Relaxed structures: Ge0.875Sn0.125/Si0.21875Ge0.78125 on Ge0.9Sn0.1(001)

Each layer is strained to the substrate's lattice, and an alloy is one quasirandom cell.

Bulk Si0.21875Ge0.78125, strained in its (001) plane (25 Ge and 7 Si atoms), relaxed in r2SCAN+rVV10:
32
Lattice="8.1162 0 0 0 8.1162 0 0 0 10.9918" pbc="T T T"
Ge 0.003 0.022 0.715
Si 4.055 0 0.744
Ge 0.009 4.034 0.662
Ge 4.05 4.058 0.693
Si 6.069 0.008 2.041
Ge 2.021 4.077 2.083
Ge 6.096 4.05 2.061
Si 2.047 8.097 2.061
Ge 2.006 1.996 3.429
Ge 6.111 1.992 3.436
Si 2.029 6.118 3.4
Ge 6.087 6.124 3.406
Si 0.006 2.012 4.796
Ge 4.053 2.017 4.804
Ge 0.032 6.104 4.773
Ge 4.025 6.102 4.781
Ge 0.005 4.034 6.14
Ge 0.033 0.024 6.176
Ge 4.025 0.002 6.208
Ge 4.053 4.058 6.17
Si 2.02 0.01 7.558
Ge 6.096 0.005 7.55
Ge 2.024 4.049 7.563
Ge 6.092 4.053 7.556
Ge 2.005 1.993 8.945
Ge 2.028 6.124 8.913
Ge 6.087 6.096 8.936
Ge 6.111 2.02 8.966
Si 0.008 2.015 10.318
Ge 4.051 1.989 10.342
Ge 0.004 6.1 10.309
Ge 4.054 6.128 10.333

A superlattice of the two layers (79 Ge, 12 Si and 5 Sn atoms), relaxed in r2SCAN:
96
Lattice="8.1162 0 0 0 8.1162 0 0 0 33.8487" pbc="T T T"
Ge 4.067 4.065 0.741
Ge 8.107 4.059 0.673
Ge 0.001 8.11 0.723
Ge 4.061 8.107 0.779
Ge 2.006 4.076 2.086
Ge 6.112 4.074 2.141
Ge 2.01 8.092 2.151
Ge 6.11 8.095 2.164
Ge 6.178 2.031 3.531
Ge 1.946 2.055 3.456
Ge 2.028 6.053 3.563
Ge 6.091 6.079 3.606
Ge 0.047 2.049 4.976
Sn 4.021 2.045 4.987
Ge 0.023 6.065 4.986
Ge 4.037 6.056 5.024
Ge 0.103 8.109 6.346
Ge 0.025 4.065 6.434
Ge 4.045 4.121 6.547
Ge 3.94 8.035 6.458
Sn 6.114 0.053 7.852
Ge 6.127 4.027 7.863
Ge 2 4.089 7.939
Ge 1.985 8.08 7.928
Ge 1.946 2.029 9.301
Ge 6.184 2.129 9.376
Ge 2.006 6.083 9.421
Sn 6.092 6.011 9.509
Ge 0.028 2.057 10.847
Sn 4.044 2.052 10.85
Ge 0.106 6.072 10.946
Ge 3.941 6.072 10.96
Ge 0.022 0.005 12.278
Ge 0.047 4.062 12.334
Ge 4.013 4.123 12.429
Ge 4.037 8.057 12.382
Ge 6.114 4.092 13.742
Ge 6.121 8.088 13.715
Ge 2.001 4.069 13.826
Ge 1.995 8.112 13.758
Ge 1.946 2.012 15.15
Ge 6.169 2.02 15.092
Ge 2.011 6.112 15.22
Ge 6.104 6.104 15.194
Sn 4.068 1.987 16.624
Ge 8.105 2.015 16.599
Ge 4.064 6.131 16.627
Ge 8.109 6.104 16.619
Ge 8.112 4.063 17.991
Ge 8.111 8.112 18.046
Ge 4.061 4.147 18.066
Si 4.061 8.023 18.124
Ge 2.011 4.099 19.424
Ge 6.104 4.073 19.425
Si 2.037 8.074 19.411
Si 6.076 8.097 19.403
Ge 2.007 1.997 20.763
Ge 6.109 1.989 20.778
Si 2.01 6.117 20.777
Ge 6.105 6.124 20.796
Si 0.007 2.011 22.146
Ge 4.023 6.1 22.146
Ge 4.051 2.016 22.155
Ge 0.035 6.104 22.167
Ge 0.007 4.025 23.514
Ge 4.052 4.054 23.538
Ge 0.035 0.033 23.551
Ge 4.023 0.004 23.574
Si 2.021 0.013 24.936
Ge 6.094 0.008 24.928
Ge 2.026 4.044 24.94
Ge 6.091 4.048 24.932
Ge 2.006 1.991 26.33
Ge 2.028 6.123 26.293
Ge 6.088 6.094 26.317
Ge 6.11 2.019 26.353
Si 0.011 2.014 27.707
Ge 4.048 1.988 27.729
Ge 0.006 6.098 27.699
Ge 4.052 6.126 27.722
Ge 0.005 0.023 29.103
Si 4.053 0.003 29.127
Ge 0.014 4.03 29.052
Ge 4.047 4.053 29.078
Si 6.065 0.01 30.425
Ge 6.093 4.044 30.443
Ge 2.025 4.071 30.484
Si 2.052 8.099 30.457
Ge 2.009 1.99 31.849
Ge 6.109 1.99 31.833
Si 2.036 6.12 31.797
Ge 6.081 6.122 31.778
Ge 0.02 6.105 33.139
Ge 4.065 2.016 33.229
Si 8.111 2.007 33.211
Ge 4.039 6.1 33.183
